Relaxed point defects in CaSc8Pt10 (I4/m)

Each is one defect in a periodic cell, named by the atoms that it adds and removes. Nearby atoms may have rearranged, and its site needn't be the most stable one. Unless it was free, the lattice is the bulk crystal's, which may come from another functional.

One interstitial He atom (Ca3HePt30Sc24), relaxed in r2SCAN with the lattice free:
58
Lattice="-10.5692 0.0001 -0.0001 -5.2845 -5.2847 9.6786 -21.1382 0.0001 19.3571" pbc="T T T"
Sc -7.343 -0.965 3.2
Pt -9.354 -2.428 4.66
Pt -13.005 -1.21 4.661
Sc -11.459 -2.824 6.425
Sc -14.882 -2.055 6.425
Sc -7.741 -0.882 6.425
Pt -13.438 -4.075 7.896
Pt -6.489 -2.861 7.897
Pt -9.354 -2.429 8.19
Pt -13.005 -1.21 8.19
Sc -8.079 -4.397 9.654
Sc -11.542 -3.221 9.651
Sc -14.974 -2.485 9.653
Sc -17.912 -0.965 9.651
Pt -19.929 -2.42 11.119
Pt -12.997 -1.204 11.118
Pt -10.571 -5.278 11.264
Pt -13.43 -4.068 11.41
Pt -17.066 -2.852 11.41
Ca -15.855 -5.278 12.842
Sc -19.083 -4.307 12.879
Sc -11.453 -2.787 12.875
Sc -14.884 -2.05 12.879
Sc -18.346 -0.875 12.876
Pt -13.421 -4.061 14.339
Pt -17.072 -2.844 14.339
Pt -10.571 -5.278 14.491
Pt -19.937 -2.41 14.632
Pt -23.557 -1.196 14.632
He -15.857 -5.278 16.104
Sc -18.686 -4.389 16.104
Sc -22.113 -3.215 16.104
Sc -25.536 -2.446 16.104
Sc -17.917 -0.967 16.104
Pt -19.937 -2.41 17.575
Pt -23.556 -1.196 17.575
Pt -21.14 -5.278 17.716
Pt -23.99 -4.061 17.868
Pt -17.072 -2.843 17.868
Sc -19.083 -4.307 19.329
Sc -22.022 -2.787 19.332
Sc -25.453 -2.05 19.329
Sc -28.915 -0.875 19.332
Ca -26.425 -5.278 19.364
Pt -23.999 -4.068 20.797
Pt -27.635 -2.852 20.797
Pt -21.14 -5.278 20.943
Pt -30.498 -2.42 21.088
Pt -23.566 -1.204 21.089
Sc -29.217 -4.397 22.553
Sc -22.111 -3.221 22.557
Sc -25.543 -2.485 22.554
Pt -21.14 -5.278 24.17
Pt -24.007 -4.075 24.311
Pt -27.628 -2.861 24.311
Ca -26.424 -5.278 25.781
Sc -29.647 -4.304 25.782
Pt -31.709 -5.278 27.395
